Relaxed structures from a DFT study of an adlayer of NH2 on Al-terminated γ-TiAl(110)

They can include metastable forms and reference structures, such as a clean host or a free molecule. Learned potentials proposed many of the starting structures, and made any amorphous part.

A slab (Al48H36N18Ti36), relaxed in rev-vdW-DF2 with the first 48 atoms held:
138
Lattice="12.1905 0 0 -4.0635 11.2331 0 0 0 25" pbc="T T F"
Al 0 1.404 6
Al 4.064 1.404 6
Al 8.127 1.404 6
Al 0 4.212 6
Al 4.064 4.212 6
Al 8.127 4.212 6
Al 0 7.021 6
Al 4.064 7.021 6
Al 8.127 7.021 6
Al 0 9.829 6
Al 4.064 9.829 6
Al 8.127 9.829 6
Ti 2.032 0 7.404
Ti 6.095 0 7.404
Ti 10.159 0 7.404
Ti 2.032 2.808 7.404
Ti 6.095 2.808 7.404
Ti 10.159 2.808 7.404
Ti -2.032 5.617 7.404
Ti 2.032 5.617 7.404
Ti 6.095 5.617 7.404
Ti -2.032 8.425 7.404
Ti 2.032 8.425 7.404
Ti 6.095 8.425 7.404
Al 0 1.404 8.808
Al 4.064 1.404 8.808
Al 8.127 1.404 8.808
Al 0 4.212 8.808
Al 4.064 4.212 8.808
Al 8.127 4.212 8.808
Al 0 7.021 8.808
Al 4.064 7.021 8.808
Al 8.127 7.021 8.808
Al 0 9.829 8.808
Al 4.064 9.829 8.808
Al 8.127 9.829 8.808
Ti 2.032 0 10.212
Ti 6.095 0 10.212
Ti 10.159 0 10.212
Ti 2.032 2.808 10.212
Ti 6.095 2.808 10.212
Ti 10.159 2.808 10.212
Ti -2.032 5.617 10.212
Ti 2.032 5.617 10.212
Ti 6.095 5.617 10.212
Ti -2.032 8.425 10.212
Ti 2.032 8.425 10.212
Ti 6.095 8.425 10.212
Al 8.114 1.4 11.612
Al 4.102 1.471 11.608
Al -0.018 4.143 11.603
Al 8.139 4.229 11.63
Al 4.09 4.252 11.634
Al -0.025 7.007 11.564
Al 8.139 7.016 11.626
Al 4.036 9.799 11.629
Al 8.143 9.84 11.623
Al -0.008 9.854 11.594
Al 0.015 1.363 11.68
Al 4.047 7.024 11.68
Ti 6.065 0.011 12.941
Ti -1.959 5.582 12.948
Ti 1.89 5.573 12.915
Ti 1.886 8.413 12.91
Ti 10.105 2.726 13.02
Ti 6.128 2.867 12.988
Ti 6.125 5.714 13.024
Ti -1.975 8.383 12.953
Ti 6.152 8.404 12.957
Ti 2.267 0.127 13.078
Ti 2.08 2.833 13.052
Ti 5.887 11.202 13.16
Al 8.184 9.915 14.318
Al -0.129 1.357 14.414
Al 0.285 7.019 14.533
Al -0.464 4.121 14.633
Al 4.439 4.22 14.558
N -2.33 7.069 14.646
Al 4.577 1.443 14.674
Al 7.951 4.191 14.711
N 2.474 4.336 14.689
Al 0.564 9.885 14.684
N -2.057 9.982 14.668
N 9.268 1.193 14.843
H 2.198 5.373 14.846
H -2.102 6.005 14.815
Al 7.923 7.197 14.774
H -1.567 9.05 14.806
Al 3.53 9.666 14.811
N 5.462 9.775 14.77
H 9.441 2.243 14.875
H 5.785 8.775 14.922
N 2.65 1.468 14.951
H 2.667 7.368 15.147
Al 7.266 1.331 15.43
H 2.384 2.366 15.366
H 1.943 3.993 15.522
H -1.87 7.379 15.531
H 2.171 0.831 15.597
H 9.877 0.947 15.648
H 5.854 10.194 15.622
H -1.944 10.309 15.641
Al 5.026 6.784 15.663
N 3.42 7.864 15.679
N 7.975 8.845 15.951
N 8.011 5.717 16.05
N -0.055 0.976 16.28
N 7.931 2.93 16.334
N 5.409 1.621 16.437
N 0.168 3.974 16.408
N 4.548 4.981 16.397
N -0.181 7.07 16.397
N 3.358 10.836 16.369
H 7.113 8.775 16.528
H 8.865 5.698 16.628
H 3.027 8.01 16.622
H 8.769 8.862 16.603
N 0.268 9.983 16.552
H 12.022 0.038 16.67
H 7.235 5.596 16.707
H 5.236 2.549 16.837
H 8.867 2.87 16.755
H -0.546 6.224 16.839
H 2.481 10.582 16.85
H 0.435 1.55 16.968
H -0.29 3.272 16.99
H 5.319 4.698 17.011
H 0.441 4.761 16.996
H 3.7 4.959 16.98
H 0.522 7.459 17.031
H -0.225 9.192 16.977
H -0.12 10.838 16.958
H 4.125 10.756 17.049
H 7.312 3.29 17.067
H 5.262 0.949 17.197
N 5.716 7.639 17.227
H 6.475 7.243 17.785
H 4.986 7.902 17.896

A slab (Al48H40N20Ti36), relaxed in rev-vdW-DF2 with the first 48 atoms held:
144
Lattice="12.1905 0 0 -4.0635 11.2331 0 0 0 25" pbc="T T F"
Al 0 1.404 6
Al 4.064 1.404 6
Al 8.127 1.404 6
Al 0 4.212 6
Al 4.064 4.212 6
Al 8.127 4.212 6
Al 0 7.021 6
Al 4.064 7.021 6
Al 8.127 7.021 6
Al 0 9.829 6
Al 4.064 9.829 6
Al 8.127 9.829 6
Ti 2.032 0 7.404
Ti 6.095 0 7.404
Ti 10.159 0 7.404
Ti 2.032 2.808 7.404
Ti 6.095 2.808 7.404
Ti 10.159 2.808 7.404
Ti -2.032 5.617 7.404
Ti 2.032 5.617 7.404
Ti 6.095 5.617 7.404
Ti -2.032 8.425 7.404
Ti 2.032 8.425 7.404
Ti 6.095 8.425 7.404
Al 0 1.404 8.808
Al 4.064 1.404 8.808
Al 8.127 1.404 8.808
Al 0 4.212 8.808
Al 4.064 4.212 8.808
Al 8.127 4.212 8.808
Al 0 7.021 8.808
Al 4.064 7.021 8.808
Al 8.127 7.021 8.808
Al 0 9.829 8.808
Al 4.064 9.829 8.808
Al 8.127 9.829 8.808
Ti 2.032 0 10.212
Ti 6.095 0 10.212
Ti 10.159 0 10.212
Ti 2.032 2.808 10.212
Ti 6.095 2.808 10.212
Ti 10.159 2.808 10.212
Ti -2.032 5.617 10.212
Ti 2.032 5.617 10.212
Ti 6.095 5.617 10.212
Ti -2.032 8.425 10.212
Ti 2.032 8.425 10.212
Ti 6.095 8.425 10.212
Al 4.059 7.012 11.55
Al 8.161 1.424 11.586
Al 4.05 4.14 11.608
Al -0.012 4.222 11.624
Al 8.117 4.214 11.615
Al 8.145 7.049 11.582
Al -0.025 9.802 11.625
Al 4.083 9.85 11.554
Al -0.025 1.432 11.665
Al 4.063 1.373 11.665
Al -0.001 6.989 11.676
Al 8.119 9.834 11.703
Ti 6.272 0.033 12.948
Ti 5.982 5.577 12.9
Ti 2.169 8.39 12.929
Ti 6.02 8.473 12.91
Ti 10.077 2.813 13.02
Ti 2.115 5.645 12.974
Ti 10.139 5.607 13.037
Ti 1.893 0.012 13.121
Ti 10.095 0.052 13.11
Ti 6.215 2.697 13.115
Ti 1.995 2.756 13.066
Ti -1.972 8.398 13.136
H 0.57 4.849 14.056
Al 7.86 6.92 14.189
Al 0.323 9.914 14.263
Al 4.026 1.295 14.365
Al 4.016 4.074 14.479
Al 8.062 4.254 14.507
Al 4.481 7.002 14.461
Al 3.786 9.742 14.556
N 1.176 4.184 14.655
N 5.893 9.554 14.741
N 5.99 4.052 14.796
N 1.404 1.318 14.928
N 6.644 1.406 14.868
Al 8.579 1.479 14.895
H 10.18 3.281 14.928
N 10.504 4.341 14.918
H 6.026 5.151 14.884
H -1.474 6.066 14.943
N 1.868 6.934 14.901
N -1.431 7.106 14.939
Al 7.89 9.539 14.907
H 5.736 10.697 14.935
H 6.351 0.387 14.986
H 1.548 2.355 15.007
H 2.378 7.885 14.955
N -2.369 9.63 14.957
Al 11.694 1.132 15.084
H 1.919 4.623 15.247
H -2.029 10.591 15.163
H 2.453 6.364 15.542
H -2.171 7.303 15.627
H 2.013 1.056 15.732
H 6.118 1.797 15.662
H 9.782 4.636 15.676
Al 0.248 7.327 15.709
H 5.674 9.178 15.682
H 6.092 3.815 15.797
H -1.978 9.14 15.771
Al -0.155 4.138 15.952
N 7.814 7.833 15.954
N 0.424 9.131 16.212
N 3.988 1.211 16.302
N 3.38 4.353 16.292
N 8.29 4.569 16.414
N 4.716 7.186 16.358
H 6.88 7.679 16.369
N 3.384 9.865 16.44
N 7.707 10.854 16.382
H 1.413 9.365 16.49
N -0.51 2.5 16.72
H 8.495 7.714 16.715
H 4.453 0.421 16.756
N 8.892 1.584 16.815
H 3.09 3.545 16.85
H 5.204 6.415 16.824
H 3.252 10.824 16.78
H 4.18 2.034 16.882
H 3.865 5.008 16.907
H 7.838 5.364 16.867
H -0.207 9.546 16.907
N 0.159 5.779 16.979
H 3.968 7.484 16.991
H 6.87 10.717 16.959
H -3.69 10.881 17.034
H 10.692 2.38 17.054
H 8.439 3.818 17.092
H 4.016 9.426 17.117
H 9.186 0.696 17.235
H 8.062 1.848 17.36
H 0.116 2.087 17.417
H 1.048 5.676 17.494
H -0.566 5.907 17.7

A slab (Al48H40N20Ti36), relaxed in rev-vdW-DF2 with the first 48 atoms held:
144
Lattice="12.1905 0 0 -4.0635 11.2331 0 0 0 25" pbc="T T F"
Al 0 1.404 6
Al 4.064 1.404 6
Al 8.127 1.404 6
Al 0 4.212 6
Al 4.064 4.212 6
Al 8.127 4.212 6
Al 0 7.021 6
Al 4.064 7.021 6
Al 8.127 7.021 6
Al 0 9.829 6
Al 4.064 9.829 6
Al 8.127 9.829 6
Ti 2.032 0 7.404
Ti 6.095 0 7.404
Ti 10.159 0 7.404
Ti 2.032 2.808 7.404
Ti 6.095 2.808 7.404
Ti 10.159 2.808 7.404
Ti -2.032 5.617 7.404
Ti 2.032 5.617 7.404
Ti 6.095 5.617 7.404
Ti -2.032 8.425 7.404
Ti 2.032 8.425 7.404
Ti 6.095 8.425 7.404
Al 0 1.404 8.808
Al 4.064 1.404 8.808
Al 8.127 1.404 8.808
Al 0 4.212 8.808
Al 4.064 4.212 8.808
Al 8.127 4.212 8.808
Al 0 7.021 8.808
Al 4.064 7.021 8.808
Al 8.127 7.021 8.808
Al 0 9.829 8.808
Al 4.064 9.829 8.808
Al 8.127 9.829 8.808
Ti 2.032 0 10.212
Ti 6.095 0 10.212
Ti 10.159 0 10.212
Ti 2.032 2.808 10.212
Ti 6.095 2.808 10.212
Ti 10.159 2.808 10.212
Ti -2.032 5.617 10.212
Ti 2.032 5.617 10.212
Ti 6.095 5.617 10.212
Ti -2.032 8.425 10.212
Ti 2.032 8.425 10.212
Ti 6.095 8.425 10.212
Al 4.077 1.389 11.625
Al 8.116 1.406 11.585
Al -0.005 4.212 11.592
Al 4.059 4.186 11.623
Al 8.13 4.225 11.62
Al 4.08 6.988 11.607
Al 8.132 7.014 11.632
Al -0.03 9.812 11.585
Al 4.072 9.823 11.573
Al 0.002 1.439 11.674
Al -0.005 6.99 11.653
Al 8.124 9.856 11.717
Ti 10.086 2.786 12.897
Ti 2.056 5.641 12.924
Ti 2.084 8.377 12.935
Ti 2.111 2.82 13.025
Ti 6.053 5.473 13.044
Ti -1.987 5.613 13.016
Ti -2.023 8.419 13.038
Ti 6.006 8.471 12.955
Ti 2.112 11.191 13.001
Ti 10.095 0.049 13.06
Ti 2.045 0.066 13.055
Ti 6.154 2.739 13.079
H 0.576 4.873 13.981
H 1.959 9.749 14.217
Al 7.75 6.868 14.3
Al 0.047 9.794 14.268
N 1.189 4.142 14.545
Al 3.936 9.753 14.459
Al 4.226 1.346 14.591
N 6.218 1.26 14.606
Al 8.251 1.478 14.591
N 10.35 4.204 14.67
N 1.492 1.348 14.833
H 9.89 3.229 14.787
N 1.979 6.907 14.802
Al 4.903 6.87 14.792
Al 7.963 9.524 14.832
N 5.935 9.643 14.806
Al 11.758 1.126 14.947
H 1.563 2.394 14.916
N -1.698 6.909 14.923
N -2.235 9.684 14.935
Al 4.495 4.151 14.993
H 2.499 7.787 15.045
H 5.911 10.768 14.957
H -2.154 7.81 15.098
H -2.115 10.706 15.087
Al 7.209 4.325 15.19
H 1.896 4.536 15.231
Al 0.157 7.163 15.234
H 9.659 4.663 15.344
H 2.446 6.207 15.412
H 6.247 1.148 15.628
H -2.197 6.305 15.597
H 2.075 1.113 15.675
Al -0.298 4.088 15.694
H 5.767 9.305 15.77
H -1.944 9.36 15.872
N 7.916 7.893 15.985
N 0.322 8.906 16.095
N 3.338 9.767 16.29
N 7.846 10.876 16.283
N 3.121 4.58 16.376
H 1.31 9.06 16.382
N 3.829 1.061 16.46
N 8.594 1.614 16.496
N -0.619 2.463 16.52
N 5.84 3.721 16.463
N 8.531 4.859 16.545
H 7.021 7.809 16.498
H 2.794 10.614 16.482
N 0.077 5.705 16.649
N 4.92 7.313 16.634
H 5.824 2.725 16.705
H 8.668 7.762 16.672
H 10.569 2.316 16.784
H 4.198 0.217 16.907
H 8.705 0.697 16.944
H 2.893 3.751 16.939
H -0.257 9.144 16.909
H 7.027 10.774 16.892
H -3.535 10.95 16.911
H 3.548 5.249 17.027
H 3.914 1.821 17.142
H 7.919 2.117 17.084
H 0.995 5.597 17.106
H 8.151 5.634 17.097
H 4.108 7.771 17.056
H 4.006 9.698 17.064
H 8.752 4.106 17.209
H -0.031 2.11 17.279
H 5.235 6.583 17.28
H 5.748 4.228 17.352
H -0.607 5.936 17.378

A slab (Al48H40N20Ti36), relaxed in rev-vdW-DF2 with the first 48 atoms held:
144
Lattice="12.1905 0 0 -4.0635 11.2331 0 0 0 25" pbc="T T F"
Al 0 1.404 6
Al 4.064 1.404 6
Al 8.127 1.404 6
Al 0 4.212 6
Al 4.064 4.212 6
Al 8.127 4.212 6
Al 0 7.021 6
Al 4.064 7.021 6
Al 8.127 7.021 6
Al 0 9.829 6
Al 4.064 9.829 6
Al 8.127 9.829 6
Ti 2.032 0 7.404
Ti 6.095 0 7.404
Ti 10.159 0 7.404
Ti 2.032 2.808 7.404
Ti 6.095 2.808 7.404
Ti 10.159 2.808 7.404
Ti -2.032 5.617 7.404
Ti 2.032 5.617 7.404
Ti 6.095 5.617 7.404
Ti -2.032 8.425 7.404
Ti 2.032 8.425 7.404
Ti 6.095 8.425 7.404
Al 0 1.404 8.808
Al 4.064 1.404 8.808
Al 8.127 1.404 8.808
Al 0 4.212 8.808
Al 4.064 4.212 8.808
Al 8.127 4.212 8.808
Al 0 7.021 8.808
Al 4.064 7.021 8.808
Al 8.127 7.021 8.808
Al 0 9.829 8.808
Al 4.064 9.829 8.808
Al 8.127 9.829 8.808
Ti 2.032 0 10.212
Ti 6.095 0 10.212
Ti 10.159 0 10.212
Ti 2.032 2.808 10.212
Ti 6.095 2.808 10.212
Ti 10.159 2.808 10.212
Ti -2.032 5.617 10.212
Ti 2.032 5.617 10.212
Ti 6.095 5.617 10.212
Ti -2.032 8.425 10.212
Ti 2.032 8.425 10.212
Ti 6.095 8.425 10.212
Al 4.087 9.817 11.516
Al 8.168 1.466 11.552
Al -0.02 4.229 11.588
Al 8.149 4.24 11.64
Al 0.009 7.027 11.639
Al 4.078 6.952 11.584
Al 8.134 7.034 11.631
Al -0.012 9.826 11.614
Al -0.047 1.433 11.661
Al 4.07 1.371 11.688
Al 4.056 4.149 11.662
Al 8.077 9.833 11.728
Ti 2.045 5.651 12.89
Ti 2.178 8.407 12.884
Ti 5.923 8.419 12.934
Ti 6.374 0.03 12.99
Ti 1.981 2.772 13.017
Ti 10.105 2.833 12.984
Ti -1.945 5.692 13.045
Ti -2.011 8.465 13.046
Ti 10.011 0.045 13.137
Ti 1.863 0.053 13.121
Ti 6.219 2.692 13.148
Ti 6.057 5.47 13.073
H 8.227 0.058 13.9
H 0.577 4.867 13.941
Al 0.379 9.903 14.234
Al 7.805 6.938 14.255
Al 4.091 1.298 14.388
N 1.192 4.176 14.526
Al 3.921 9.629 14.596
N 5.902 9.711 14.629
N 10.433 4.367 14.721
N 1.971 6.889 14.745
H 9.896 3.416 14.829
Al 7.845 9.693 14.778
N 1.4 1.371 14.876
N 6.627 1.352 14.906
Al 8.507 1.728 14.945
Al 4.993 6.847 14.89
N -1.508 7.033 14.927
H 2.536 7.794 14.857
N -2.383 9.712 14.902
H -1.69 10.532 14.905
H 6.446 0.288 14.965
Al 11.674 1.217 15.03
H 1.551 2.396 14.997
Al 4.599 4.114 15.026
H -1.844 8.011 15.056
Al 7.314 4.44 15.249
H 1.95 4.547 15.176
H 2.529 6.24 15.333
H 9.761 4.849 15.396
Al 0.276 7.216 15.453
H -2.096 6.515 15.602
H 5.811 9.613 15.65
H 1.989 1.033 15.662
H 6.028 1.634 15.689
Al -0.23 4.163 15.746
N 7.887 8.015 15.888
H -2.28 9.483 15.908
N 0.431 9.003 16.108
N 3.942 1.137 16.317
N 3.156 4.471 16.335
N 7.687 10.96 16.31
H 7.014 7.887 16.431
H 1.391 9.207 16.458
N 3.495 9.853 16.456
N -0.542 2.571 16.606
N 5.943 3.852 16.552
N 8.618 5.048 16.599
H 8.666 7.918 16.55
N 4.926 7.226 16.725
H 3.081 10.757 16.703
H 4.271 0.296 16.797
N 8.89 1.773 16.841
N 0.183 5.749 16.776
H -0.237 9.322 16.82
H 2.901 3.635 16.877
H 6.839 10.859 16.876
H 4.034 1.917 16.974
H 10.662 2.434 16.956
H 6.037 2.917 16.965
H 3.543 5.141 17.009
H -3.718 11.012 16.969
H 8.211 5.822 17.134
H 4.166 7.778 17.129
H 8.992 0.833 17.242
H 1.094 5.589 17.23
H 4.208 9.682 17.174
H 0.108 2.203 17.305
H 8.853 4.316 17.281
H 8.156 2.215 17.409
H 5.804 4.473 17.36
H 5.214 6.528 17.415
H -0.506 5.924 17.516

A slab (Al48H40N20Ti36), relaxed in rev-vdW-DF2 with the first 48 atoms held:
144
Lattice="12.1905 0 0 -4.0635 11.2331 0 0 0 25" pbc="T T F"
Al 0 1.404 6
Al 4.064 1.404 6
Al 8.127 1.404 6
Al 0 4.212 6
Al 4.064 4.212 6
Al 8.127 4.212 6
Al 0 7.021 6
Al 4.064 7.021 6
Al 8.127 7.021 6
Al 0 9.829 6
Al 4.064 9.829 6
Al 8.127 9.829 6
Ti 2.032 0 7.404
Ti 6.095 0 7.404
Ti 10.159 0 7.404
Ti 2.032 2.808 7.404
Ti 6.095 2.808 7.404
Ti 10.159 2.808 7.404
Ti -2.032 5.617 7.404
Ti 2.032 5.617 7.404
Ti 6.095 5.617 7.404
Ti -2.032 8.425 7.404
Ti 2.032 8.425 7.404
Ti 6.095 8.425 7.404
Al 0 1.404 8.808
Al 4.064 1.404 8.808
Al 8.127 1.404 8.808
Al 0 4.212 8.808
Al 4.064 4.212 8.808
Al 8.127 4.212 8.808
Al 0 7.021 8.808
Al 4.064 7.021 8.808
Al 8.127 7.021 8.808
Al 0 9.829 8.808
Al 4.064 9.829 8.808
Al 8.127 9.829 8.808
Ti 2.032 0 10.212
Ti 6.095 0 10.212
Ti 10.159 0 10.212
Ti 2.032 2.808 10.212
Ti 6.095 2.808 10.212
Ti 10.159 2.808 10.212
Ti -2.032 5.617 10.212
Ti 2.032 5.617 10.212
Ti 6.095 5.617 10.212
Ti -2.032 8.425 10.212
Ti 2.032 8.425 10.212
Ti 6.095 8.425 10.212
Al 0.046 1.395 11.602
Al 4.059 1.353 11.598
Al 8.139 1.454 11.613
Al 0.008 4.187 11.617
Al 4.047 4.17 11.589
Al 0.02 7.039 11.611
Al 4.027 7.019 11.564
Al 8.131 7.01 11.587
Al 4.062 9.842 11.571
Al 8.136 4.223 11.657
Al 0.04 9.8 11.652
Al 8.107 9.85 11.678
Ti 5.954 8.46 12.92
Ti 6.247 0.01 12.984
Ti 10.142 0.026 12.984
Ti 2.107 2.805 13.039
Ti 5.891 5.628 13.039
Ti -2.07 8.379 12.963
Ti 5.952 2.678 13.122
Ti 10.235 2.819 13.059
Ti 1.972 5.541 13.07
Ti 2.119 8.345 13.093
Ti -1.97 11.168 13.083
Ti -1.956 5.617 13.173
H 0.198 5.581 13.818
H 4.256 5.709 14.019
H 11.742 0.737 14.114
Al 7.878 7.019 14.201
H -0.528 11.112 14.301
Al 8.225 1.498 14.355
Al 8.006 4.282 14.494
N -2.313 9.739 14.539
Al 3.928 9.934 14.547
N 11.274 1.568 14.59
Al 4.088 4.079 14.568
N 6.077 4.15 14.561
Al 0.497 9.694 14.62
Al 3.672 1.492 14.735
N 1.927 4.125 14.703
Al 0.291 7.113 14.697
N -1.614 7.033 14.9
Al 4.608 7.254 14.88
Al 8.041 9.776 14.932
N 5.562 1.302 14.977
N -1.544 4.277 14.967
H 10.456 3.253 15.072
N 2.689 7.054 15.066
H -1.946 8.003 15.069
N 6.05 10.105 15.068
H 5.942 0.334 15.155
H 10.636 1.274 15.352
H 2.527 6.111 15.436
H -1.779 9.825 15.423
Al 0.255 4.402 15.457
Al 0.974 1.462 15.566
H 6.064 4.252 15.587
H -2.061 6.483 15.641
H 5.879 9.251 15.626
H 6.037 1.856 15.698
H 2.385 4.052 15.652
H 9.986 4.603 15.725
H 5.833 10.883 15.722
H 2.46 7.719 15.816
N 7.975 8.041 15.898
N 8.61 1.359 16.219
N 8.303 4.625 16.391
N 0.418 6.07 16.442
H 7.099 7.883 16.433
N 3.565 9.712 16.391
N -3.803 11.069 16.43
N 2.782 1.402 16.475
N 3.938 4.236 16.507
N 0.106 9.879 16.483
H 8.762 7.941 16.551
N 0.342 2.946 16.738
H 7.972 5.535 16.723
N 5.249 7.198 16.671
H 2.604 9.759 16.735
H 8.164 0.613 16.764
H 8.784 2.169 16.815
H 2.972 0.507 16.945
H 4.141 5.181 16.854
H 11.634 0.03 17.022
H 1.263 6.107 17.023
H 5.837 6.407 16.951
H 0.549 10.642 17.005
H 2.99 2.167 17.126
H 4.534 3.609 17.056
H 8.024 3.937 17.097
H -0.37 6.264 17.067
H 0.22 9.035 17.051
H -3.101 10.66 17.059
H -0.569 2.743 17.162
H 4.204 9.56 17.173
H 0.992 3.112 17.514
H 4.627 7.418 17.453

A slab (Al48H44N22Ti36), relaxed in rev-vdW-DF2 with the first 48 atoms held:
150
Lattice="12.1905 0 0 -4.0635 11.2331 0 0 0 25" pbc="T T F"
Al 0 1.404 6
Al 4.064 1.404 6
Al 8.127 1.404 6
Al 0 4.212 6
Al 4.064 4.212 6
Al 8.127 4.212 6
Al 0 7.021 6
Al 4.064 7.021 6
Al 8.127 7.021 6
Al 0 9.829 6
Al 4.064 9.829 6
Al 8.127 9.829 6
Ti 2.032 0 7.404
Ti 6.095 0 7.404
Ti 10.159 0 7.404
Ti 2.032 2.808 7.404
Ti 6.095 2.808 7.404
Ti 10.159 2.808 7.404
Ti -2.032 5.617 7.404
Ti 2.032 5.617 7.404
Ti 6.095 5.617 7.404
Ti -2.032 8.425 7.404
Ti 2.032 8.425 7.404
Ti 6.095 8.425 7.404
Al 0 1.404 8.808
Al 4.064 1.404 8.808
Al 8.127 1.404 8.808
Al 0 4.212 8.808
Al 4.064 4.212 8.808
Al 8.127 4.212 8.808
Al 0 7.021 8.808
Al 4.064 7.021 8.808
Al 8.127 7.021 8.808
Al 0 9.829 8.808
Al 4.064 9.829 8.808
Al 8.127 9.829 8.808
Ti 2.032 0 10.212
Ti 6.095 0 10.212
Ti 10.159 0 10.212
Ti 2.032 2.808 10.212
Ti 6.095 2.808 10.212
Ti 10.159 2.808 10.212
Ti -2.032 5.617 10.212
Ti 2.032 5.617 10.212
Ti 6.095 5.617 10.212
Ti -2.032 8.425 10.212
Ti 2.032 8.425 10.212
Ti 6.095 8.425 10.212
Al 4.119 1.381 11.616
Al 8.102 1.435 11.559
Al 8.111 4.205 11.59
Al 8.077 7.057 11.587
Al 0.063 9.794 11.629
Al 4.066 9.789 11.638
Al 8.104 9.896 11.635
Al 0.004 1.403 11.74
Al 0.012 4.207 11.661
Al 4.065 4.22 11.667
Al -0.014 6.994 11.654
Al 4.119 7.011 11.688
Ti 6.069 2.79 12.938
Ti 10.152 2.891 12.932
Ti 9.976 5.652 12.941
Ti -2.136 8.444 12.912
Ti -1.928 11.146 12.859
Ti 9.98 0.06 12.988
Ti 2.029 5.556 12.971
Ti 6.166 5.591 13.008
Ti 2.059 8.349 12.971
Ti 2.074 2.703 13.138
Ti 6.192 8.573 13.116
Ti 2.094 11.174 13.068
H 2.587 1.173 14.056
Al 8.162 1.599 14.319
Al -0.08 6.907 14.44
N -1.965 9.832 14.522
N 6.107 4.064 14.578
H 6.279 6.192 14.591
Al 0.002 9.812 14.579
Al 8.237 9.984 14.609
Al 4.164 1.374 14.705
N 10.011 4.38 14.692
N -2.154 7.003 14.732
N 2.632 7.127 14.692
N 6.277 10.131 14.664
N 10.298 1.609 14.795
Al 0.024 1.956 14.781
H 1.663 2.207 14.836
Al 4.184 4.263 14.84
N 2.283 4.418 14.774
Al 8.065 4.382 14.75
H 2.689 6.086 14.76
Al 7.902 7.142 14.753
Al 4.626 7.186 14.849
H 6.267 8.031 14.793
H 10.423 0.546 14.868
N 6.145 1.317 14.878
H -2.098 8.034 14.922
N 2.272 9.875 14.868
H 2.108 3.396 15.007
H 10.322 3.448 14.973
H 2.357 8.861 15.017
H 6.138 2.35 15.051
Al 4.258 10.252 15.119
H -1.453 4.963 15.166
H -1.989 9.895 15.547
H 6.157 4.186 15.599
H 2.22 7.244 15.637
H -2.073 6.594 15.676
H 6.295 10.018 15.686
N 0.298 0.339 15.849
H 6.452 0.878 15.772
H 9.95 1.779 15.751
H 2 10.212 15.802
Al 0.855 4.996 15.916
N 0.056 8.303 15.887
N 8.136 2.811 16.001
N -0.078 11.18 16.047
N 4.081 2.778 16.145
N 8.199 8.638 16.122
N 4.458 5.722 16.159
N 7.945 5.746 16.193
N 4.42 8.594 16.203
H 1.234 0.38 16.265
N 0.05 3.265 16.375
H 0.882 8.23 16.492
H 11.843 0.278 16.648
H 7.331 2.706 16.629
H 8.923 2.997 16.634
H -0.725 8.267 16.559
H -0.951 11.165 16.584
H 3.199 2.798 16.668
H 4.715 0.016 16.767
H 5.258 5.58 16.782
H 7.096 5.795 16.764
H 3.644 5.873 16.777
H 9 8.543 16.762
H 5.25 8.655 16.803
H 7.391 8.69 16.753
N 4.025 11.196 16.793
H 4.809 2.661 16.862
H -0.826 3.456 16.882
H 8.719 5.75 16.872
H 3.647 8.432 16.863
H 8.348 0.911 17.051
H 0.642 2.81 17.088
N 1.625 5.755 17.459
H 4.09 10.623 17.638
H 0.983 6.308 18.035
H 2.129 5.147 18.116
